Relaxed surfaces of Zr2IrAl3 (R-3m)

Miller indices refer to the conventional cell with roughly a = 5.3 Å, c = 12.6 Å. A slab's termination, or an adsorbate's site, needn't be the most stable one. Unless it was free, the lattice is the bulk crystal's, which may come from another functional.

A (10-11) slab (12 Al, 4 Ir and 8 Zr atoms), relaxed in r2SCAN with the first 12 atoms held:
24
Lattice="5.2145 0 0 -2.5447 4.5515 0 0 0 30.6033" pbc="T T F"
Zr -1.154 3.736 11.8
Al 1.398 2.239 12.354
Zr 3.949 0.742 12.908
Al 1.398 0.71 14.504
Ir 0.125 2.985 14.504
Al 2.732 2.985 14.504
Zr 4.06 0.677 16.1
Al -1.147 3.732 16.654
Zr 1.404 2.235 17.208
Al -1.147 2.202 18.804
Ir -2.419 4.478 18.804
Al 0.188 4.478 18.804
Zr 1.418 2.227 7.698
Al 3.971 0.73 7.879
Zr -1.231 3.781 8.695
Al 0.043 1.49 10.187
Ir 2.671 1.492 10.168
Al 1.391 3.787 10.187
Zr 1.516 2.17 20.446
Al 4.135 0.633 20.928
Zr -1.154 3.735 21.641
Ir 2.653 1.503 22.791
Al 0.105 1.472 23.17
Al 1.436 3.742 23.17

A (02-21) slab (30 Al, 10 Ir and 20 Zr atoms), relaxed in r2SCAN:
60
Lattice="5.2767 0 0 0 17.2 0 0 0 26.2439" pbc="T T F"
Ir 0 17.144 8.091
Al 0 14.707 8.439
Al 1.296 2.067 8.53
Al 3.981 2.067 8.53
Zr 0 4.721 8.509
Al 2.638 6.308 8.538
Zr 2.638 13.189 8.528
Al 1.35 10.532 8.651
Al 3.927 10.532 8.651
Zr 2.638 16.417 8.88
Zr 0 7.77 9.025
Ir 2.638 3.911 9.645
Ir 0 12.475 9.683
Zr 2.638 8.568 10.608
Zr 0 17.17 10.584
Al 2.638 1.593 10.834
Al 1.333 5.849 10.868
Al 3.944 5.849 10.868
Al 0 10.152 10.881
Al 1.315 14.407 10.864
Al 3.962 14.407 10.864
Zr 0 3.154 11.205
Zr 2.638 11.728 11.233
Ir 2.638 16.411 11.881
Ir 0 7.797 11.994
Zr 2.638 3.873 12.816
Zr 0 12.456 12.852
Al 1.33 1.147 13.109
Al 3.947 1.147 13.109
Al 0 5.438 13.122
Al 1.33 9.729 13.135
Al 3.947 9.729 13.135
Al 2.638 14.038 13.122
Zr 2.638 7.003 13.428
Zr 0 15.621 13.391
Ir 0 3.08 14.25
Ir 2.638 11.665 14.363
Zr 0 7.723 15.039
Zr 2.638 16.349 15.011
Al 0 0.724 15.363
Al 1.333 5.027 15.376
Al 3.944 5.027 15.376
Al 2.638 9.283 15.41
Al 1.315 13.67 15.379
Al 3.962 13.67 15.379
Zr 2.638 2.309 15.635
Zr 0 10.907 15.66
Ir 2.638 6.966 16.599
Ir 0 15.601 16.561
Zr 0 3.106 17.218
Zr 2.638 11.659 17.364
Al 1.35 0.345 17.593
Al 3.927 0.345 17.593
Al 2.638 4.568 17.706
Zr 0 6.155 17.735
Al 1.296 8.81 17.714
Al 3.981 8.81 17.714
Zr 2.638 14.887 17.716
Al 0 13.369 17.804
Ir 0 10.933 18.153

A (11-23) slab (30 Al, 10 Ir and 20 Zr atoms), relaxed in r2SCAN:
60
Lattice="9.1038 0 0 2.9151 10.0134 0 0 0 26.1946" pbc="T T F"
Al 3.881 5.743 7.687
Zr 8.239 4.37 8.432
Al 9.168 1.287 8.515
Al 10.604 6.305 8.513
Al 6.548 8.776 8.527
Zr 9.721 9.354 8.454
Al 5.161 3.716 8.551
Ir 6.056 6.186 8.773
Zr 2.193 3.34 8.945
Ir 4.557 1.062 8.966
Zr 3.612 8.354 8.951
Al 6.813 2.021 9.719
Al 8.263 7.033 9.72
Zr 2.275 0.625 10.523
Zr 3.681 5.634 10.642
Al 8.341 0.205 10.838
Ir 9.011 2.699 10.821
Al 9.787 5.196 10.828
Ir 10.48 7.7 10.8
Al 4.504 2.749 10.904
Al 5.933 7.684 10.853
Zr 6.742 4.678 11.11
Zr 8.188 9.703 11.141
Al 2.167 3.327 11.958
Al 3.638 8.342 11.975
Zr 8.227 6.985 12.847
Zr 6.751 1.975 12.88
Al 3.716 1.503 13.097
Ir 4.416 4.01 13.138
Al 8.989 4.005 13.101
Al 5.173 6.51 13.097
Ir 5.93 9.01 13.056
Al 10.461 9.015 13.094
Zr 0.68 1.032 13.314
Zr 2.119 6.035 13.347
Al 6.708 4.678 14.22
Al 8.179 9.693 14.237
Zr 2.158 3.317 15.054
Zr 3.605 8.342 15.085
Al 2.927 0.258 15.291
Al 4.413 5.336 15.342
Ir 7.524 0.308 15.374
Al 8.194 2.802 15.356
Ir 8.97 5.32 15.394
Al 9.663 7.824 15.366
Zr 6.665 7.386 15.552
Zr 5.156 2.382 15.672
Al 0.618 0.986 16.476
Al 2.083 5.987 16.474
Ir 2.875 1.945 17.229
Zr 6.734 4.666 17.243
Zr 8.153 9.68 17.25
Ir 4.29 6.834 17.421
Al 5.185 9.304 17.643
Al 7.367 1.72 17.68
Zr 9.729 3.667 17.741
Al 3.798 4.244 17.668
Al 8.846 6.715 17.681
Zr 11.211 8.65 17.763
Al 6.466 7.277 18.508

A (11-20) slab (30 Al, 10 Ir and 20 Zr atoms), relaxed in r2SCAN:
60
Lattice="8.9956 0 0 3.0953 8.5995 0 0 0 28.1919" pbc="T T F"
Al 8.27 4.479 7.633
Al 9.866 8.421 7.633
Al 7.521 2.15 8.726
Al 4.57 6.45 8.77
Zr 4.678 1.734 8.872
Zr 1.367 2.566 8.872
Zr 10.513 5.887 8.869
Zr 7.623 7.012 8.869
Ir 6.059 4.329 9.058
Ir 12.078 8.57 9.058
Al 2.349 0.012 9.999
Al 3.696 4.288 9.999
Al 6.691 0.046 10.182
Al 8.35 4.254 10.182
Al 3.023 2.15 11.415
Zr 6.106 5.909 11.424
Zr 3.035 6.99 11.424
Ir 4.483 0.011 11.492
Zr 9.056 1.583 11.478
Zr 5.985 2.717 11.478
Ir 1.562 4.289 11.492
Al 9.068 6.45 11.474
Al 3.804 4.307 12.758
Al 8.288 4.308 12.789
Al 5.336 8.592 12.758
Al 9.848 8.591 12.789
Ir 0.005 0.004 14.096
Zr 4.547 1.594 14.096
Al 7.521 2.15 14.096
Zr 1.498 2.705 14.096
Ir 6.041 4.295 14.096
Zr 10.601 5.895 14.096
Al 4.57 6.45 14.096
Zr 7.535 7.004 14.096
Al 3.804 4.307 15.433
Al 8.288 4.308 15.403
Al 5.336 8.592 15.433
Al 9.848 8.591 15.403
Ir 4.483 0.011 16.7
Zr 9.056 1.583 16.714
Zr 5.985 2.717 16.714
Ir 1.562 4.289 16.7
Al 9.068 6.45 16.718
Al 3.023 2.15 16.777
Zr 6.106 5.909 16.768
Zr 3.035 6.99 16.768
Al 6.691 0.046 18.01
Al 8.35 4.254 18.01
Al 2.349 0.012 18.193
Al 3.696 4.288 18.193
Ir 6.059 4.329 19.134
Ir 12.078 8.57 19.134
Zr 4.678 1.734 19.32
Zr 1.367 2.566 19.32
Zr 10.513 5.887 19.323
Zr 7.623 7.012 19.323
Al 4.57 6.45 19.422
Al 7.521 2.15 19.466
Al 8.27 4.479 20.559
Al 9.866 8.421 20.559

A (01-12) slab (24 Al, 8 Ir and 16 Zr atoms), relaxed in r2SCAN with the first 22 atoms held:
48
Lattice="7.4186 0 0 0.088 7.4181 0 0 0 29.8351" pbc="T T F"
Al 0.132 1.743 12.107
Al 2.009 3.598 12.107
Al 3.885 5.452 12.107
Al 5.762 7.307 12.107
Zr 4.819 2.631 13.006
Zr 1.153 6.34 13.006
Al 2.009 1.721 13.962
Ir 0.176 3.575 13.962
Al 5.762 5.43 13.962
Ir 3.929 7.284 13.962
Zr 6.617 0.811 14.918
Zr 2.952 4.52 14.918
Al 3.885 1.699 15.816
Al 5.762 3.553 15.816
Al 0.22 5.408 15.816
Al 2.097 7.262 15.816
Zr 1.153 2.586 16.714
Zr 4.907 6.295 16.714
Al 5.762 1.676 17.67
Ir 3.929 3.531 17.67
Al 2.097 5.385 17.67
Ir 0.264 7.24 17.67
Zr 2.941 4.531 7.777
Al 3.699 1.835 8.373
Al 5.628 3.741 8.373
Al 0.166 5.432 8.436
Al 2.073 7.316 8.436
Zr 1.011 2.633 9.33
Zr 4.861 6.439 9.33
Al 5.674 1.765 10.184
Ir 0.185 7.32 10.208
Ir 3.833 3.628 10.279
Al 1.999 5.484 10.309
Zr 2.913 0.87 11.198
Zr 6.603 4.516 11.198
Zr 2.992 0.74 18.626
Zr 6.732 4.435 18.626
Al 0.299 1.554 19.462
Al 5.949 7.138 19.462
Al 2.04 3.505 19.56
Al 3.977 5.419 19.56
Zr 4.777 2.673 20.451
Zr 1.223 6.27 20.565
Ir 4.06 0.183 21.114
Ir 7.276 3.36 21.114
Al 1.991 1.559 21.503
Al 5.925 5.446 21.503
Zr 6.614 0.814 22.11

A (21-31) slab (36 Al, 12 Ir and 24 Zr atoms), relaxed in r2SCAN:
72
Lattice="5.2145 0 0 -0.3756 22.8697 0 0 0 25.2687" pbc="T T F"
Al 3.69 5.068 7.705
Zr 3.861 0.312 8.008
Zr 1.126 11.501 7.977
Al 0.106 3.036 8.338
Al 1.194 8.512 8.325
Al 2.349 14.345 8.26
Al 3.601 20.109 8.284
Ir 2.703 2.832 8.635
Ir 4.959 14.277 8.714
Zr 3.645 17.198 8.99
Zr 1.221 5.658 9.085
Al 3.649 12.229 9.101
Al 1.235 0.9 9.235
Zr 3.769 7.471 9.442
Zr 0.951 19.116 9.401
Al 1.059 16.129 9.781
Ir 2.33 10.248 10.015
Ir 4.776 21.76 10.04
Al 4.923 10.089 10.085
Al 2.168 21.637 10.11
Al 3.928 4.488 10.188
Zr 0.984 12.877 10.665
Zr 3.829 1.496 10.796
Al 1.159 8.073 10.922
Al 3.562 19.576 10.86
Zr 3.663 14.78 11.029
Zr 1.281 3.303 11.273
Ir 2.334 17.411 11.673
Al -0.26 17.487 11.661
Al 2.517 5.993 11.832
Al 3.658 11.672 11.764
Al 1.269 0.277 11.856
Ir -0.087 5.981 11.873
Zr 3.747 8.67 12.445
Zr 0.946 20.13 12.397
Al 1.01 15.341 12.503
Al 3.829 3.876 12.766
Zr 1.092 10.547 12.824
Zr 3.518 21.957 12.872
Al 2.322 13.224 13.437
Ir 4.926 13.236 13.395
Al 3.57 18.94 13.412
Al 1.181 7.545 13.505
Al 5.099 1.731 13.607
Ir 2.505 1.806 13.595
Zr 3.558 15.914 13.996
Zr 1.176 4.437 14.24
Al 3.68 11.144 14.347
Al 0.901 22.511 14.409
Zr 1.01 17.721 14.473
Zr 3.855 6.34 14.604
Al 0.911 14.729 15.081
Al -0.084 9.128 15.184
Ir -0.313 20.326 15.229
Al 2.296 20.45 15.159
Ir 2.509 8.969 15.254
Al 3.78 3.088 15.488
Zr 1.07 11.746 15.827
Zr 3.888 0.101 15.868
Al 3.604 18.317 16.034
Al 1.19 6.988 16.168
Zr 3.618 13.56 16.183
Zr 1.194 2.019 16.279
Ir 5.095 4.94 16.555
Ir 2.136 16.385 16.633
Al 3.644 10.705 16.944
Al 4.733 16.181 16.931
Al 2.49 4.872 17.008
Al 0.862 21.978 16.985
Zr 3.713 7.716 17.292
Zr 0.978 18.905 17.261
Al 1.149 14.15 17.563

A (12-32) slab (42 Al, 14 Ir and 28 Zr atoms), relaxed in r2SCAN:
84
Lattice="8.9956 0 0 -3.0953 13.6135 0 0 0 26.6664" pbc="T T F"
Al 0.886 9.665 7.577
Al 4.923 9.825 7.598
Zr 3.035 7.79 8.072
Zr 0.154 1.083 8.169
Al 5.985 7.613 8.345
Al 3.081 0.916 8.375
Ir 2.934 10.955 8.615
Zr 5.985 0.176 8.778
Zr 0.021 7.171 8.811
Ir 0.085 4.03 8.878
Al 2.273 5.132 9.019
Al 0.585 11.93 9.047
Al 5.254 11.972 9.012
Al 6.764 5.118 9.102
Zr -1.537 9.955 9.527
Zr 4.515 3.136 9.625
Al 7.338 2.617 9.872
Ir 4.515 6.095 9.882
Ir -1.561 13.048 9.936
Al 1.406 9.534 10.063
Zr 1.539 2.428 10.474
Zr 4.474 9.235 10.483
Al 3.812 0.344 10.811
Al 2.285 7.157 10.843
Al 6.733 7.167 10.813
Al 8.265 0.338 10.857
Zr 0.018 5.124 11.234
Zr 2.981 11.912 11.242
Al 3.036 4.794 11.648
Al 5.994 11.599 11.631
Ir 6.045 1.347 11.658
Ir -0.01 8.14 11.66
Zr 6.007 4.413 12.09
Zr -0.049 11.239 12.122
Al 3.815 2.406 12.49
Al 8.279 2.387 12.509
Al 2.236 9.188 12.525
Al 6.77 9.215 12.479
Zr 1.589 0.369 12.907
Zr 4.539 7.158 12.918
Al 4.57 0.016 13.333
Ir 1.545 3.425 13.338
Al -1.475 6.823 13.333
Ir 4.5 10.222 13.329
Zr 1.506 6.489 13.749
Zr 4.456 13.278 13.76
Al 3.81 4.459 14.142
Al -0.725 4.431 14.187
Al 2.231 11.24 14.177
Al -2.234 11.26 14.157
Zr 6.094 2.407 14.545
Zr 0.038 9.233 14.577
Al 0.051 2.048 15.036
Ir 6.055 5.506 15.007
Al 3.009 8.853 15.019
Ir 0 12.3 15.008
Zr 3.065 1.734 15.424
Zr 6.028 8.523 15.432
Al 3.76 6.49 15.824
Al -2.219 13.309 15.81
Al -0.687 6.479 15.853
Al 2.233 13.302 15.855
Zr 1.571 4.412 16.183
Zr 4.506 11.219 16.192
Al 4.64 4.113 16.604
Ir 7.607 0.598 16.731
Ir 1.53 7.552 16.784
Al -1.292 11.03 16.794
Zr 1.531 10.51 17.041
Zr 7.583 3.692 17.139
Al 5.46 1.716 17.62
Al -0.719 8.529 17.564
Al 3.772 8.515 17.647
Al 0.792 1.675 17.654
Ir 5.961 9.617 17.789
Zr 6.025 6.475 17.855
Zr 0.06 13.47 17.889
Ir 3.112 2.692 18.052
Al 0.061 6.033 18.321
Al 2.965 12.731 18.291
Zr 5.891 12.564 18.497
Zr 3.01 5.856 18.595
Al 1.123 3.822 19.068
Al 5.16 3.982 19.089

A (10-14) slab (15 Al, 5 Ir and 10 Zr atoms), relaxed in r2SCAN with the first 8 atoms held:
30
Lattice="5.2767 0 0 0 7.4186 0 0 0 28.0345" pbc="T T F"
Al 2.638 3.621 12.714
Ir 0 7.331 12.714
Al 1.319 1.745 14.017
Al 3.958 1.745 14.017
Zr 2.638 6.353 13.977
Zr 0 4.555 14.058
Ir 2.638 3.577 15.321
Al 0 7.287 15.321
Ir 0 6.976 7.857
Al 1.338 1.866 8.815
Al 3.939 1.866 8.815
Zr 2.638 6.477 8.785
Zr 0 4.613 8.89
Ir 2.638 3.799 9.916
Al 0 0.056 10.217
Zr 2.638 0.862 11.448
Zr 0 2.729 11.39
Al 1.324 5.506 11.435
Al 3.953 5.506 11.435
Zr 0 2.62 16.629
Zr 2.638 0.797 16.653
Al 1.322 5.394 16.651
Al 3.955 5.394 16.651
Ir 0 7.27 17.817
Al 2.638 3.541 18.023
Al 1.304 1.562 19.244
Al 3.973 1.562 19.244
Zr 0 4.428 19.188
Zr 2.638 6.357 19.212
Al 0 6.947 20.417

A (20-25) slab (36 Al, 12 Ir and 24 Zr atoms), relaxed in r2SCAN:
72
Lattice="10.5535 0 0 -2.6384 11.3863 0 0 0 25.1909" pbc="T T F"
Ir 7.911 11.107 7.9
Zr 0.016 4.815 7.988
Zr 5.113 4.817 7.971
Al 1.319 2.146 8.324
Al 9.236 2.131 8.298
Al 3.928 2.193 8.34
Al 6.609 2.272 8.336
Al 0.035 7.941 8.317
Al 5.237 7.934 8.34
Zr -0.12 10.778 8.99
Zr 5.396 10.776 8.995
Ir 2.623 4.198 9.186
Ir 8.001 4.18 9.206
Zr 7.913 8.936 9.325
Zr 2.632 8.892 9.405
Al 5.284 0.53 9.913
Al 6.583 6.236 9.997
Al -1.298 6.28 10.046
Al 1.304 6.275 10.069
Al 3.969 6.282 10.095
Al 0.001 0.672 10.152
Zr -0.008 3.526 10.708
Zr 5.277 3.533 10.72
Ir -0.026 8.326 10.934
Ir 5.319 8.311 10.951
Zr 2.666 1.739 11.105
Zr 7.887 1.737 11.101
Al 2.63 4.702 11.742
Al 7.92 4.709 11.731
Al -1.318 10.425 11.746
Al 1.323 10.423 11.7
Al 3.957 10.409 11.7
Al 6.593 10.425 11.747
Zr 2.639 7.692 12.314
Zr 7.906 7.68 12.306
Ir 5.285 1.117 12.504
Ir -0.008 1.099 12.687
Zr -0.001 5.91 12.877
Zr 5.286 5.923 12.885
Al 3.956 3.178 13.445
Al 6.598 3.178 13.444
Al 0.008 8.9 13.449
Al 1.315 3.18 13.49
Al 9.235 3.193 13.491
Al 5.272 8.893 13.46
Zr 2.61 0.477 14.086
Zr 7.944 0.479 14.09
Ir 7.873 5.292 14.24
Ir 2.664 5.276 14.257
Zr 2.647 10.077 14.482
Zr 7.915 10.069 14.471
Al 5.276 1.544 15.039
Al -1.33 7.32 15.096
Al 1.334 7.328 15.122
Al 3.936 7.323 15.145
Al 6.609 7.367 15.194
Al -0.007 1.686 15.278
Zr 0.007 4.71 15.785
Zr 5.279 4.666 15.866
Ir 0.015 9.404 16.005
Ir 5.19 9.422 15.984
Zr 2.759 2.825 16.201
Zr 7.796 2.827 16.196
Al 1.349 0.023 16.851
Al 3.957 0.071 16.867
Al 6.594 0.085 16.893
Al 2.603 5.661 16.874
Al 7.955 5.669 16.851
Al 6.583 11.33 16.855
Zr 2.623 8.787 17.203
Zr 8.079 8.786 17.22
Ir 5.281 2.495 17.291

A (01-15) slab (30 Al, 10 Ir and 20 Zr atoms), relaxed in r2SCAN:
60
Lattice="9.1038 0 0 -3.0585 10.1006 0 0 0 26.0979" pbc="T T F"
Al 2.39 3.48 7.645
Zr 6.549 2.175 8.396
Zr 5.129 6.876 8.412
Al 0.749 1.587 8.611
Al -0.015 4.141 8.598
Ir 4.457 4.102 8.712
Al -0.816 6.699 8.696
Al -1.565 9.144 8.714
Ir 2.669 9.074 8.844
Zr 3.731 1.099 8.901
Zr 2.19 6.204 8.911
Al 5.116 9.815 9.587
Al 6.742 4.8 9.706
Zr 0.677 8.479 10.538
Zr 2.147 3.402 10.56
Ir -0.144 5.443 10.844
Ir 1.327 0.435 10.856
Al 5.98 0.454 10.856
Al 5.19 2.952 10.859
Al 4.429 5.473 10.863
Al 3.699 7.991 10.864
Zr 8.201 2.48 11.024
Zr 6.65 7.529 11.054
Al 3.637 1.097 11.938
Al 2.119 6.156 11.951
Zr 5.142 9.829 12.725
Zr 6.66 4.773 12.765
Ir 5.895 1.808 13.04
Al 0.585 4.312 13.049
Al -0.186 6.833 13.032
Al -0.944 9.363 13.049
Al 1.357 1.792 13.066
Ir 4.379 6.816 13.058
Zr 3.615 3.851 13.333
Zr 2.074 8.896 13.373
Al 8.156 2.469 14.147
Al 6.638 7.527 14.16
Zr 3.625 1.096 15.044
Zr 2.074 6.145 15.074
Al 6.576 0.633 15.234
Al 5.846 3.152 15.235
Al 5.084 5.673 15.239
Ir -0.156 8.189 15.242
Al 4.295 8.17 15.241
Ir 1.315 3.181 15.254
Zr -0.976 5.222 15.537
Zr 0.493 0.145 15.56
Al 3.532 3.824 16.392
Al 2.1 8.91 16.511
Zr 8.084 2.421 17.187
Zr 6.544 7.526 17.197
Ir 4.547 9.651 17.254
Al 1.986 1.926 17.402
Ir 5.817 4.523 17.386
Al -0.323 9.581 17.384
Al 1.186 4.484 17.5
Al 0.422 7.038 17.487
Zr 5.145 1.748 17.686
Zr 3.725 6.45 17.702
Al -1.22 5.144 18.453
